Relaxed structures: amorphous SiO2/HfO2 with an oxide layer of 75% B and 25% Sr

Each slab has the added oxide between SiO2 below and HfO2 above. Learned potentials melted, quenched and relaxed it. DFT then relaxed only its middle, for up to 12 steps.

A slab (B6Hf24O107Si24Sr2), relaxed in r2SCAN:
163
Lattice="10.5 0 0 0 10.5 0 0 0 29" pbc="T T F"
O 5.676 0.878 5.237
O 5.989 3.707 5.37
O 4.788 8.552 5.453
O 7.83 5.786 5.645
O 5.156 6.067 6
Si 5.959 2.256 6.12
Si 6.423 5.077 6.146
O -0.001 6.681 6.092
O 2.629 6.923 6.132
Si 5.198 10.013 6.057
Si 4.192 7.309 6.359
O 2.158 2.069 6.514
O 1.403 4.589 6.509
Si 8.938 6.659 6.5
O 8.448 8.192 6.493
O 8.978 0.225 6.728
O 7.445 2.252 6.743
O 3.774 10.405 6.726
Si 1.363 6.176 6.832
O 10.113 2.678 7.035
O 6.44 9.789 7.078
O 4.737 2.256 7.22
Si 1.163 3.161 7.196
Si 3.377 1.341 7.31
Si 8.837 1.728 7.34
Si 8.029 9.513 7.286
O 6.666 4.734 7.74
O 8.926 6.031 8.01
O 4.245 7.67 7.957
O 1.363 6.406 8.46
O 6.693 7.176 8.581
Si 7.486 5.762 8.694
O 2.813 1.052 8.807
O 1.645 3.34 8.751
O 8.643 1.626 8.948
O 8.263 9.516 8.896
Si 5.213 7.354 9.198
Si 1.368 4.907 9.416
O 6.016 0.898 9.458
Si 7.657 0.455 9.599
Si 4.403 1.363 9.837
O 4.888 5.829 9.791
O 4.403 3.009 10.117
O 7.589 5.265 10.202
O 4.973 8.551 10.223
O 0.06 4.73 10.335
Si 4.161 4.585 10.548
O 2.599 5.046 10.46
O 9.053 7.242 10.917
O 4.107 0.416 11.114
O 8.119 0.392 11.149
Si 4.126 9.292 11.415
O 9.075 2.83 11.522
Si 7.761 5.905 11.705
O 2.64 8.796 11.665
Si 10.015 4.131 11.768
B 9.949 7.414 11.781
O 6.969 7.276 12.134
Si 8.303 1.591 12.232
O 4.4 4.753 12.158
O 9.132 5.31 12.439
O 6.754 4.827 12.5
O 0.336 7.698 12.635
O 4.944 8.851 12.749
O 6.82 1.895 12.791
O 0.749 3.791 12.752
Sr 0.982 10.079 12.841
B 5.553 4.449 12.904
Sr 2.624 6.648 12.964
Si 6.277 8.114 13.321
O 9.298 1.107 13.45
O 2.299 1.486 13.686
O 5.376 3.674 14.023
O 7.161 9.219 14.056
Si 6.441 2.475 14.293
O 5.762 6.974 14.403
Hf 1.524 3.17 14.471
O 2.518 4.847 14.723
B 2.697 0.996 14.933
O 7.91 2.921 14.856
Si 9.046 1.748 15.026
O 2.474 10.152 15.086
O 5.795 1.338 15.226
O 2.857 7.586 15.249
O 10.456 2.442 15.379
B 5.998 7.053 15.748
Hf 6.614 10.088 15.788
O 8.453 0.556 15.892
O 2.95 1.953 15.863
O 4.773 9.208 15.913
Si 3.196 8.974 16.016
O 7.096 7.609 16.314
Hf 2.864 5.796 16.406
O 5.017 6.47 16.56
O 1.099 6.446 16.838
O 5.347 3.925 17.458
O 2.394 8.984 17.498
O 2.633 4.136 17.622
Hf 3.988 2.358 17.75
O 6.817 9.686 17.769
O 4.442 0.367 17.941
O 9.526 8.936 17.945
B 5.013 6.436 17.977
O 9.364 3.33 18.156
Hf 0.637 7.71 18.235
Hf 7.729 7.873 18.257
O 3.734 6.404 18.438
O 10.469 1.231 18.484
B 9.343 2.029 18.528
O 9.207 6.515 18.502
O 6.176 6.42 18.689
O 8.253 1.298 19.128
O 2.709 1.716 19.126
O 5.699 2.107 19.178
Hf 6.104 4.088 19.241
Hf 2.862 10.298 19.252
Hf 6.1 0.182 19.371
Hf 9.732 4.817 19.458
Hf 2.518 4.944 19.519
Hf 9.61 10.276 19.487
O 1.055 6.362 19.592
O 0.981 9.291 19.799
O 0.919 3.838 20.017
O 4.286 4.085 20.016
O 7.815 9.143 19.962
O 4.525 9.451 20.005
O 7.94 4.152 20.054
O 2.674 5.187 21.629
O 6.171 5.19 21.628
O 9.665 5.191 21.629
O 2.673 10.437 21.629
O 6.173 10.441 21.63
O 9.665 10.442 21.631
O 2.677 2.661 21.821
O 6.178 2.664 21.826
O 9.677 2.665 21.826
O 2.678 7.912 21.822
O 6.178 7.914 21.827
O 9.676 7.916 21.826
Hf 0.927 3.778 22.113
Hf 4.427 3.779 22.113
Hf 7.926 3.781 22.116
Hf 0.928 9.028 22.113
Hf 4.428 9.028 22.114
Hf 7.926 9.031 22.118
Hf 2.677 1.192 23.213
Hf 6.177 1.193 23.216
Hf 9.676 1.195 23.215
Hf 2.678 6.441 23.211
Hf 6.178 6.441 23.215
Hf 9.676 6.444 23.214
O 0.93 2.34 23.639
O 4.425 2.34 23.64
O 7.928 2.343 23.642
O 0.924 5.149 23.581
O 4.427 5.147 23.584
O 7.922 5.151 23.588
O 0.93 7.589 23.639
O 4.427 7.589 23.64
O 7.928 7.592 23.642
O 0.924 10.399 23.583
O 4.428 10.398 23.586
O 7.922 10.402 23.59

A slab (B6Hf24O107Si24Sr2), relaxed in r2SCAN:
163
Lattice="10.5 0 0 0 10.5 0 0 0 29" pbc="T T F"
O 1.223 1.496 5.401
O 0.797 4.043 5.393
O 8.543 4.627 5.369
O 10.306 6.548 5.391
O 5.775 4.204 5.63
O 3.434 2.932 5.685
O 0.224 9.252 5.729
Si 10.056 5 5.874
Si 1.808 2.898 6.009
Si 1.114 0.074 6.182
Si 7.151 4.893 6.193
O 6.842 6.506 6.226
O 2.092 7.518 6.222
O 2.669 10.062 6.235
Si 0.482 7.724 6.274
O 4.549 8.046 6.531
Si 4.738 3.371 6.587
Si 3.081 8.616 6.869
Si 5.918 7.465 7.162
O 5.706 2.26 7.358
O 0.391 0.531 7.55
O 10.038 4.964 7.505
O 1.788 3.089 7.647
O 7.397 4.171 7.64
O 6.677 8.809 7.644
O 8.363 1.619 7.735
O 4.088 4.281 7.784
O 0.072 7.45 7.849
Si 7.131 2.637 8.125
Si 9.507 0.617 8.357
O 2.691 8.867 8.435
Si 2.647 4.184 8.519
O 1.87 5.605 8.509
Si 0.286 5.98 8.53
O 5.611 6.534 8.455
O 8.942 9.605 8.462
Si 7.537 9.067 8.99
O 3.718 0.722 9.378
O 7.863 7.564 9.498
Si 3.061 9.884 9.65
O 6.788 2.54 9.713
Si 6.669 6.507 9.708
O 10.04 1.068 9.808
O 7.447 5.14 10.037
O 10.109 5.779 9.985
O 2.63 3.808 10.075
O 6.87 9.877 10.188
O 9.262 3.339 10.586
Si 8.935 4.912 10.684
O 5.842 7.042 10.968
Si 9.536 1.829 11.121
Si 6.118 2.626 11.193
O 2.74 9.352 11.161
O 4.773 3.451 11.357
Si 3.359 4.195 11.446
Si 7.006 0.033 11.672
O 5.846 1.139 11.713
O 3.732 5.747 11.713
O 8.405 0.843 11.755
O 8.719 5.365 12.235
Si 5.083 6.441 12.24
O 2.277 1.144 12.266
O 0.09 2.026 12.302
O 7.158 3.269 12.277
O 2.358 3.846 12.634
Si 2.845 10.184 12.619
B 1.322 1.887 12.853
O 6.764 9.459 12.879
Si 7.483 4.651 13.031
O 6.106 5.498 13.081
O 4.681 7.669 13.168
O 4.343 10.195 13.195
Si 5.374 9.056 13.678
B 1.804 3.776 13.925
O 1.981 9.623 13.892
O 1.444 2.425 14.124
O 8.088 4.321 14.51
O 1.384 4.738 14.757
O 9.226 0.793 14.871
B 2.066 10.044 15.236
O 7.569 6.473 15.346
O 5.477 8.781 15.257
B 8.175 5.288 15.536
B 8.732 10.335 15.496
O 2.841 0.675 15.551
Sr 10.075 2.97 15.591
O 4.485 5.715 16.138
Sr 2.023 6.624 16.065
Hf 5.907 7.005 16.208
O 1.389 9.332 16.151
O 8.201 9.425 16.2
O 8.856 4.933 16.639
B 3.073 1.288 16.773
O 3.374 2.568 17.054
O 9.363 2.647 17.824
O 10.489 7.592 17.762
O 2.923 0.4 17.907
O 6.296 3.06 17.912
O 6.354 5.613 17.892
O 6.145 8.191 17.872
Hf 4.48 4.325 17.962
O 2.949 8.207 18.021
O 6.213 0.206 18.097
O 2.793 5.384 18.082
O 9.818 10.422 18.144
Hf 1.062 9.287 18.232
Hf 7.97 4.037 18.328
Hf 7.942 9.562 18.284
Hf 4.552 9.43 18.521
Hf 9.827 1.583 19.468
Hf 6.212 1.698 19.519
O 1.029 2.69 19.476
O 4.4 2.82 19.537
Hf 6.363 6.821 19.546
O 8.161 7.972 19.466
Hf 2.678 1.722 19.593
Hf 2.798 6.73 19.555
Hf 10.043 6.823 19.563
O 1.173 0.182 19.922
O 7.982 2.729 19.895
O 4.665 5.459 19.869
O 8.189 5.465 19.852
O 4.661 8.009 19.902
O 1.139 8.075 19.912
O 8.005 0.223 19.954
O 4.523 0.253 20.023
O 1.023 5.547 20.011
O 2.83 1.363 21.636
O 6.335 1.364 21.636
O 9.823 1.367 21.641
O 2.839 6.618 21.641
O 6.334 6.617 21.645
O 9.833 6.619 21.65
O 2.834 4.09 21.827
O 6.333 4.089 21.836
O 9.831 4.093 21.839
O 2.829 9.338 21.835
O 6.333 9.336 21.837
O 9.829 9.339 21.842
Hf 1.084 5.209 22.125
Hf 4.584 5.207 22.124
Hf 8.081 5.208 22.131
Hf 1.079 10.456 22.124
Hf 4.582 10.452 22.118
Hf 8.079 10.456 22.125
Hf 2.832 2.621 23.218
Hf 6.33 2.616 23.222
Hf 9.829 2.62 23.226
Hf 2.832 7.869 23.228
Hf 6.331 7.869 23.232
Hf 9.831 7.872 23.235
O 1.079 1.328 23.592
O 4.582 1.324 23.587
O 8.077 1.325 23.599
O 1.085 3.769 23.647
O 4.578 3.766 23.648
O 1.09 6.577 23.6
O 4.582 6.574 23.601
O 8.08 6.576 23.607
O 8.079 3.768 23.655
O 1.081 9.02 23.655
O 4.581 9.018 23.651
O 8.079 9.02 23.66

A slab (B6Hf24O107Si24Sr2), relaxed in r2SCAN:
163
Lattice="10.5 0 0 0 10.5 0 0 0 29" pbc="T T F"
O 5.078 5.465 5.434
O 4.267 8.167 5.381
O 4.216 2.88 5.509
O 3.462 0.288 5.624
O 9.48 2.924 5.821
O 1.594 2.156 5.903
O 6.843 3.628 5.873
O 1.657 8.867 6.02
Si 5.261 3.991 6.134
Si 5.203 6.975 6.06
Si 3.259 9.254 6.131
Si 3.172 1.799 6.18
O 6.788 7.422 6.162
O 10.28 0.239 6.256
O 8.656 5.58 6.343
Si 8.335 3.964 6.448
O 9.494 8.159 6.392
Si 0.085 1.847 6.452
Si 0.212 9.227 6.743
Si 8.275 7.118 6.824
O 4.516 6.729 7.5
O 4.916 3.97 7.746
O 3.715 9.208 7.701
O 3.427 1.845 7.791
O 8.313 3.641 8.028
O 0.013 2.103 8.054
O 8.092 7.309 8.444
O 0.502 9.185 8.362
Si 3.869 7.798 8.499
Si 4.4 2.756 8.72
Si 9.313 2.744 8.922
O 2.362 7.375 8.927
O 5.733 1.923 9.115
Si 0.992 8.101 9.442
O 8.404 1.548 9.471
O 10.288 7.06 9.746
O 10.097 3.733 9.901
Si 8.665 7.074 9.933
O 4.697 8.009 9.899
O 3.636 3.313 10.046
Si 6.969 1.759 10.203
O 8.193 5.715 10.687
O 1.216 9.013 10.748
O 8.175 8.394 10.754
O 7.128 3.176 11
O 6.965 0.369 11.099
Si 0.22 3.974 11.351
O 0.896 5.445 11.527
Si 4.272 8.072 11.471
O 1.46 2.945 11.574
Si 3.061 3.268 11.565
O 2.951 7.135 11.61
Si 8.09 9.781 11.599
O 9.597 10.423 11.601
Si 7.876 4.437 11.746
O 3.905 9.591 11.934
Si 0.487 9.732 11.99
O 9.405 3.973 12.297
Si 2.2 5.936 12.346
O 3.912 2.181 12.393
O 3.21 4.673 12.407
O 5.37 7.493 12.501
O 1.581 0.252 12.587
O 7.152 4.976 13.014
O 0.286 8.482 13.102
O 7.859 9.284 13.118
Si 2.972 10.12 13.158
B 1.468 7.971 13.637
O 1.577 6.587 13.73
B 3.956 1.94 13.751
Sr 8.976 6.513 13.906
O 2.492 8.78 13.963
Si 5.618 7.693 14.118
O 3.66 0.682 14.162
O 7.111 0.968 14.51
O 5.675 9.276 14.45
Si 7.176 9.877 14.496
O 4.254 2.949 14.636
O 6.906 6.997 14.703
O 4.365 7.082 14.982
Sr 5.947 4.745 15.164
O 10.056 1.389 15.298
O 2.032 2.882 15.315
O 7.828 3.229 15.513
B 3.231 3.494 15.467
O 8.126 9.549 15.786
Hf 8.253 1.316 16.139
O 8.872 5.288 16.127
B 8.726 3.928 16.228
O 3.557 4.542 16.243
B 4.128 7.652 16.235
O 3.659 8.907 16.4
Hf 0.739 2.166 16.583
O 9.477 3.207 17.156
O 4.387 6.877 17.347
O 6.808 0.405 17.607
O 1.477 0.544 17.634
O 6.679 4.555 17.618
O 9.386 0.437 17.73
O 1.407 3.985 17.733
O 9.488 7.598 17.655
O 6.91 7.585 17.801
Hf 8.143 6.001 17.934
O 1.907 7.451 17.954
Hf 8.252 9.248 17.971
Hf 2.929 5.474 18.064
Hf 2.838 9.531 18.081
O 3.84 1.007 18.71
O 3.9 3.379 18.76
B 3.245 2.212 19.064
Hf 0.356 7.46 19.238
O 4.487 9.138 19.165
Hf 0.173 0.429 19.336
Hf 5.782 0.424 19.267
Hf 5.773 4.092 19.306
O 9.642 5.631 19.252
Hf 5.529 7.416 19.258
Hf 0.271 3.971 19.363
O 4.416 5.721 19.478
O 9.928 2.235 19.616
O 9.648 9.182 19.557
O 2.045 2.226 19.75
O 6.986 9.286 19.744
O 6.563 2.26 19.751
O 1.672 5.649 19.777
O 6.995 5.812 19.794
O 1.667 9.298 19.753
O 0.556 0.497 21.436
O 5.806 0.494 21.436
O 0.556 3.995 21.437
O 5.804 3.996 21.438
O 0.556 7.496 21.435
O 5.806 7.492 21.435
O 3.084 0.496 21.637
O 8.336 0.493 21.636
O 3.084 3.999 21.636
O 8.334 3.99 21.637
O 3.085 7.496 21.634
O 8.335 7.493 21.633
Hf 1.973 2.247 21.92
Hf 7.223 2.241 21.922
Hf 1.973 5.748 21.921
Hf 7.223 5.742 21.92
Hf 1.973 9.245 21.921
Hf 7.224 9.244 21.92
Hf 4.559 0.494 23.023
Hf 9.812 0.491 23.023
Hf 4.558 3.996 23.024
Hf 9.81 3.99 23.023
Hf 4.561 7.494 23.022
Hf 9.809 7.492 23.022
O 0.607 2.243 23.393
O 3.413 2.248 23.449
O 5.854 2.244 23.392
O 8.666 2.241 23.448
O 0.607 5.746 23.394
O 3.416 5.748 23.447
O 5.858 5.747 23.395
O 8.667 5.742 23.445
O 0.607 9.243 23.393
O 3.415 9.244 23.447
O 5.856 9.247 23.392
O 8.666 9.242 23.447

A slab (B6Hf24O107Si24Sr2), relaxed in r2SCAN:
163
Lattice="10.5 0 0 0 10.5 0 0 0 29" pbc="T T F"
O 6.141 0.869 5.331
O 5.346 5.989 5.509
O 4.824 8.987 5.452
O 8.602 1.873 5.618
O 6.362 3.542 5.558
O 3.577 0.885 5.951
Si 7.016 2.098 5.958
Si 4.957 0.007 6.059
O 0.947 1.643 6.092
O 10.083 3.88 6.081
O 9.335 6.486 6.142
Si 5.143 7.518 6.119
O 1.465 5.712 6.185
Si 9.977 2.309 6.427
Si 5.979 4.816 6.487
Si 10.425 5.354 6.637
O 6.708 7.78 6.599
O 1.809 9.721 6.744
Si 2.174 0.802 6.772
Si 7.979 6.825 7.017
O 3.753 7.246 6.982
O 7.331 5.355 7.206
Si 2.366 6.455 7.336
O 6.782 2.084 7.57
O 5.356 10.391 7.657
O 5.014 4.557 7.768
O 1.222 7.476 7.881
O 9.706 1.882 7.973
Si 1.21 9.049 8.091
O 10.347 5.186 8.252
O 8.545 7.534 8.337
Si 6.513 0.741 8.428
O 2.41 1.189 8.368
O 10.334 9.829 8.366
O 7.905 10.429 8.446
O 2.702 5.34 8.463
Si 9.359 0.531 8.807
Si 4.13 4.897 9.084
O 2.169 9.301 9.366
Si 2.553 0.318 9.756
Si 0.231 5.482 9.824
O 6.215 1.219 9.921
Si 8.155 7.047 9.859
O 4.082 3.571 9.995
O 4.512 6.181 9.999
O 6.975 5.976 10.217
O 9.476 0.966 10.368
O 0.589 3.996 10.408
O 9.416 6.226 10.415
O 3.962 0.215 10.487
O 7.699 8.441 10.547
O 1.33 6.399 10.678
O 1.534 0.903 10.848
Si 5.304 0.766 11.167
Si 5.649 6.096 11.156
Si 0.088 0.99 11.551
Si 4.244 3.494 11.619
Si 1.098 3.707 11.919
Si 6.897 8.685 11.947
O 4.959 2.097 12.035
O 5.221 4.761 12.024
O 6.057 10.075 11.965
O 5.848 7.416 12.089
O 2.705 3.523 12.164
Si 1.211 6.563 12.316
O 0.244 2.396 12.415
O 10.239 10.266 12.516
O 0.706 5.019 12.845
O 0.083 7.653 12.768
O 2.665 6.77 12.962
O 8.087 8.698 13.02
Si 9.678 8.938 13.271
O 7.545 5.714 14.807
Hf 3.454 7.044 14.794
O 9.778 9.185 14.846
B 6.308 5.024 14.962
O 5.153 5.716 14.968
O 2.024 8.46 15.025
O 6.376 3.687 15.305
Sr 0.883 4.046 15.435
O 4.639 8.524 15.406
O 2.893 2.909 15.819
B 8.483 5.724 15.812
O 6.054 1.367 15.883
O 9.711 6.365 15.851
O 2.274 5.978 15.983
B 6.491 2.61 16.137
Hf 0.496 8.289 16.063
B 4.927 9.234 16.494
B 3.621 3.166 16.853
O 8.175 5.035 16.977
O 6.178 9.308 17.037
O 4.01 10.039 17.296
O 6.971 2.709 17.477
O 3.939 4.375 17.505
Sr 5.99 6.217 17.479
O 0.895 9.713 17.514
O 0.885 2.024 17.784
O 4.064 2.083 17.768
O 0.67 4.711 17.813
O 3.906 7.278 17.845
Hf 5.914 0.736 17.85
O 0.702 7.224 17.887
O 8.058 7.502 17.962
Hf 2.309 0.656 18.059
Hf 2.424 5.913 18.066
Hf 9.511 6.016 18.205
O 7.862 0.249 18.479
B 8.957 0.487 19.253
Hf 0.719 3.28 19.284
Hf 7.485 3.338 19.352
Hf 4.222 3.382 19.441
O 9.257 4.34 19.416
O 5.934 4.524 19.412
Hf 4.156 8.544 19.389
Hf 0.724 8.597 19.414
Hf 7.463 8.721 19.369
O 5.681 9.859 19.495
O 2.464 4.459 19.578
O 2.446 9.774 19.552
O 9.282 1.745 19.73
O 9.526 9.818 19.691
O 2.446 1.906 19.808
O 5.888 1.956 19.779
O 2.341 7.198 19.845
O 5.913 7.364 19.799
O 9.617 7.167 19.906
O 0.661 3.091 21.491
O 4.154 3.094 21.489
O 7.662 3.091 21.488
O 0.66 8.341 21.486
O 4.154 8.343 21.486
O 7.662 8.341 21.484
O 0.664 0.565 21.681
O 4.162 0.568 21.68
O 7.664 0.566 21.682
O 0.665 5.813 21.682
O 4.162 5.817 21.681
O 7.664 5.815 21.676
Hf 2.412 1.685 21.974
Hf 5.914 1.683 21.972
Hf 9.415 1.683 21.974
Hf 2.413 6.934 21.973
Hf 5.915 6.933 21.968
Hf 9.415 6.932 21.969
Hf 0.664 4.348 23.075
Hf 7.665 4.349 23.069
Hf 4.162 4.351 23.073
Hf 0.663 9.596 23.071
Hf 4.162 9.6 23.07
Hf 7.664 9.595 23.069
O 2.412 3.058 23.446
O 5.912 3.059 23.44
O 9.414 3.056 23.444
O 2.41 8.307 23.442
O 5.913 8.307 23.436
O 9.412 8.304 23.439
O 2.414 0.249 23.5
O 5.913 0.247 23.499
O 9.414 0.246 23.501
O 2.415 5.5 23.502
O 5.916 5.499 23.496
O 9.412 5.498 23.498

A slab (B6Hf24O107Si24Sr2), relaxed in r2SCAN:
163
Lattice="10.5 0 0 0 10.5 0 0 0 29" pbc="T T F"
O 1.266 4.502 5.341
O 0.423 7.21 5.449
O 9.204 5.132 5.518
O 2.024 1.841 5.666
O 6.231 4.824 5.706
O 1.295 9.807 5.734
O 7.524 7.031 5.774
Si 0.225 5.643 5.905
O 9.134 9.117 5.889
O 6.347 9.361 5.856
O 3.734 3.728 6.05
Si 7.704 5.474 6.112
Si 2.143 3.384 6.17
Si 0.193 8.676 6.174
Si 7.675 8.526 6.336
O 3.873 10.435 6.258
Si 2.305 0.413 6.4
Si 4.957 4.532 6.734
Si 5.14 9.681 6.931
O 4.251 5.845 7.373
O 0.579 5.734 7.499
O 1.551 3.405 7.712
O 7.866 5.01 7.661
O 4.654 8.32 7.67
O 0.396 8.59 7.766
O 2.048 0.667 7.983
O 5.615 3.677 7.951
O 7.579 8.41 7.961
O 5.914 10.472 8.133
O 7.849 2.363 8.4
Si 7.139 3.821 8.48
Si 4.088 7.032 8.46
Si 1.022 4.642 8.624
O 2.556 7.418 8.81
Si 7.001 9.549 8.956
Si 1.189 8.236 9.114
O 8.293 10.446 9.318
Si 2.359 0.305 9.574
O 2.231 5.053 9.636
O 10.334 4.248 9.696
O 4.977 6.687 9.747
Si 8.153 1.477 9.751
O 7.092 4.474 9.955
O 0.248 7.31 10.012
O 1.423 9.559 9.953
O 3.854 10.238 10.033
O 6.286 9.107 10.298
O 9.506 1.976 10.402
O 1.9 1.511 10.518
O 7.03 1.618 10.913
Si 9.889 3.401 11.054
Si 4.949 9.614 11.075
Si 2.274 5.239 11.239
Si 7.625 5.28 11.241
O 8.671 6.515 11.188
Si 4.902 6.74 11.365
Si 10.24 6.905 11.475
O 3.41 6.248 11.759
O 2.793 3.922 11.929
O 8.643 4.125 11.872
O 0.805 5.627 11.857
O 6.226 5.916 11.898
O 4.69 8.255 11.919
Si 1.293 1.498 12.07
O 5.071 2.764 12.087
O 5.299 0.18 12.211
Si 6.131 1.557 12.245
O 0.472 2.949 12.157
O 0.443 0.312 12.604
Si 3.65 2.941 12.807
O 10.437 7.769 12.772
O 2.694 1.657 12.964
O 6.792 1.624 13.719
O 3.97 3.494 14.319
Sr 10.117 9.533 14.337
Sr 0.603 6.12 14.474
O 9.139 7.181 15.097
O 7.05 8.238 15.138
O 2.139 0.14 15.205
B 7.842 7.06 15.228
B 3.66 2.711 15.392
O 7.227 5.797 15.364
O 5.266 9.864 15.375
B 1.628 1.354 15.507
B 5.796 8.596 15.487
O 0.253 1.476 15.576
Hf 6.709 1.587 15.683
O 2.341 2.502 15.702
O 1.973 7.879 15.812
O 8.551 0.856 15.887
O 4.67 2.145 16.128
O 7.014 3.525 16.132
O 4.885 7.705 16.073
Hf 3.337 9.381 16.143
B 6.844 4.876 16.271
B 9.743 1.168 16.424
O 0.016 9.046 17.297
O 6.236 5.385 17.477
O 10.445 6.021 17.468
O 3.181 0.323 17.644
O 6.344 0.617 17.622
Hf 1.267 7.51 17.69
O 9.964 1.145 17.789
O 2.935 5.904 17.769
Hf 4.728 6.903 17.953
O 3.193 8.414 18.073
Hf 4.646 1.774 18.21
O 3.241 3.055 18.557
O 5.597 8.356 18.934
O 8.627 3.688 18.976
O 8.278 8.86 19.09
Hf 9.977 9.765 19.055
O 5.942 2.89 19.195
Hf 9.946 5.317 19.212
O 0.789 3.7 19.271
Hf 2.722 4.703 19.34
Hf 6.674 9.948 19.279
Hf 9.936 2.261 19.432
Hf 6.685 4.615 19.376
Hf 2.733 9.953 19.398
O 1.138 8.682 19.513
O 4.759 5.669 19.72
O 4.629 0.476 19.843
O 1.096 0.783 19.835
O 8.427 0.855 19.897
O 8.178 6.024 19.881
O 1.22 6.123 19.861
O 2.978 4.74 21.489
O 6.482 4.732 21.493
O 9.978 4.735 21.49
O 2.973 9.986 21.489
O 6.479 9.982 21.495
O 9.97 9.986 21.493
O 2.978 2.01 21.691
O 6.479 2.007 21.698
O 9.976 2.011 21.693
O 2.976 7.262 21.675
O 6.475 7.256 21.683
O 9.973 7.26 21.679
Hf 1.225 0.896 21.979
Hf 4.726 0.896 21.985
Hf 8.227 0.893 21.986
Hf 1.225 6.145 21.968
Hf 4.724 6.143 21.973
Hf 8.226 6.141 21.973
Hf 2.979 3.482 23.075
Hf 6.48 3.478 23.08
Hf 9.98 3.481 23.077
Hf 2.975 8.726 23.069
Hf 6.476 8.724 23.073
Hf 9.975 8.725 23.072
O 1.227 4.771 23.441
O 4.726 4.769 23.445
O 8.23 4.769 23.448
O 1.221 10.015 23.444
O 4.721 10.014 23.447
O 1.229 2.33 23.506
O 4.728 2.33 23.512
O 8.23 2.328 23.514
O 1.226 7.575 23.495
O 4.723 7.574 23.499
O 8.225 7.572 23.5
O 8.224 10.012 23.453

A slab (B6Hf24O107Si24Sr2), relaxed in r2SCAN:
163
Lattice="10.5 0 0 0 10.5 0 0 0 29" pbc="T T F"
O 4.432 2.27 5.368
O 1.666 3.479 5.485
O 6.175 0.134 5.653
O 9.395 3.806 5.712
O 7.003 2.709 5.786
O 8.606 9.774 6.037
Si 5.783 1.675 6.095
Si 3.135 2.977 6.101
O 7.207 5.324 6.328
O 6.801 7.912 6.31
Si 0.353 3.848 6.436
Si 7.929 3.869 6.439
O 0.163 8.031 6.36
Si 7.053 9.508 6.48
O 0.58 0.2 6.593
O 3.737 4.37 6.666
O 2.503 6.864 6.813
Si 10.016 9.482 6.777
O 2.725 1.775 7.106
O 0.433 5.36 7.053
Si 6.63 6.561 7.215
Si 0.928 6.899 7.266
Si 3.577 5.791 7.412
O 5.041 6.431 7.504
Si 1.262 1.297 7.596
O 0.365 2.667 7.583
O 5.627 1.62 7.73
O 8.175 3.65 8.025
O 6.676 9.743 8.053
O 9.646 9.429 8.345
O 7.392 6.573 8.66
Si 6.426 0.661 8.787
O 2.892 5.455 8.843
O 0.65 7.372 8.821
O 1.536 0.612 9.025
O 7.923 1.244 9.05
Si 8.164 2.832 9.424
Si 10.203 8.487 9.549
O 3.402 9.364 10.005
O 5.572 0.347 10.118
Si 7.362 7.313 10.087
O 6.039 8.264 10.152
O 8.845 7.991 10.333
Si 2.027 10.229 10.268
O 9.474 2.817 10.383
O 7.011 3.49 10.355
Si 3.266 4.932 10.359
O 4.903 4.964 10.403
O 2.864 3.314 10.52
O 0.738 9.251 10.583
Si 4.954 9.402 10.556
Si 6.302 4.728 11.127
O 7.162 6.116 11.148
O 2.331 0.804 11.454
O 2.624 5.779 11.512
Si 2.326 2.423 11.744
Si 9.798 3.203 11.921
O 9.47 4.777 12.102
O 4.84 9.248 12.137
O 0.839 2.851 12.185
O 6.168 4.375 12.709
O 8.941 2.463 13.12
O 3.241 2.626 13.092
B 9.443 5.379 13.331
Sr 2.41 6.731 13.547
Si 4.87 9.545 13.698
O 4.826 0.649 13.919
Si 6.691 5.125 14.04
O 0.078 5.67 14.008
O 8.249 5.654 13.967
O 5.813 6.514 14.227
O 10.462 0.785 14.307
Si 3.625 1.662 14.31
O 3.588 8.875 14.377
O 6.213 8.883 14.366
Si 9.357 1.97 14.624
B 1.07 0.182 14.777
O 2.335 0.767 14.811
B 6.276 7.604 14.93
O 6.603 4.133 15.286
O 1.031 9.439 15.317
O 8.169 1.179 15.432
O 9.991 3.135 15.56
O 4.093 2.429 15.656
Sr 8.816 9.139 15.713
O 1.969 5.826 15.759
Hf 10.465 5.243 16.055
O 6.928 7.519 16.107
Hf 2.875 9.417 16.288
O 10.106 7.15 16.56
O 3.412 7.531 16.567
B 4.528 1.717 16.742
B 2.461 6.579 16.775
O 4.236 0.361 16.95
B 8.179 1.055 16.942
Hf 6.841 3.835 17.22
O 9.522 0.456 17.355
O 7.222 0.151 17.488
O 8.267 2.385 17.544
O 0.925 4.164 17.461
O 8.578 5.027 17.456
O 5.372 2.277 17.66
O 1.56 1.37 17.782
O 5.646 5.526 17.768
Hf 10.432 2.426 17.913
O 1.818 6.49 18.012
O 1.805 9.118 17.968
Hf 6.681 7.409 18.15
Hf 0.149 7.768 18.406
O 8.515 8.389 18.361
O 5.532 8.853 18.711
Hf 5.398 0.307 18.946
O 3.27 3.699 19.209
Hf 1.622 0.121 19.319
Hf 1.704 4.888 19.33
Hf 8.733 10.313 19.25
O 6.887 3.869 19.359
Hf 4.878 4.769 19.505
Hf 8.641 4.844 19.511
O 10.333 3.73 19.568
O 10.323 1.206 19.749
O 10.493 9.268 19.687
O 3.544 0.717 19.758
O 10.373 6.321 19.764
O 7.147 6.433 19.84
O 7.051 0.868 19.907
O 3.5 6.155 19.912
O 1.717 5.126 21.501
O 5.216 5.129 21.499
O 8.726 5.128 21.5
O 1.718 10.376 21.5
O 5.22 10.38 21.5
O 8.726 10.376 21.5
O 1.718 2.405 21.696
O 5.215 2.407 21.693
O 8.716 2.405 21.698
O 1.714 7.654 21.7
O 5.214 7.656 21.696
O 8.712 7.654 21.698
Hf 3.466 1.293 21.983
Hf 6.964 1.295 21.985
Hf 10.467 1.291 21.983
Hf 3.464 6.544 21.985
Hf 6.963 6.543 21.986
Hf 10.464 6.542 21.986
Hf 1.718 3.878 23.085
Hf 5.215 3.879 23.084
Hf 8.719 3.878 23.085
Hf 1.716 9.129 23.085
Hf 5.215 9.129 23.085
Hf 8.716 9.128 23.085
O 3.467 2.732 23.51
O 6.963 2.733 23.509
O 10.467 2.732 23.507
O 3.465 5.174 23.458
O 6.966 5.172 23.455
O 10.468 5.173 23.46
O 3.466 7.984 23.511
O 6.961 7.982 23.513
O 10.463 7.982 23.51
O 3.465 10.424 23.456
O 6.967 10.423 23.455
O 10.467 10.422 23.458
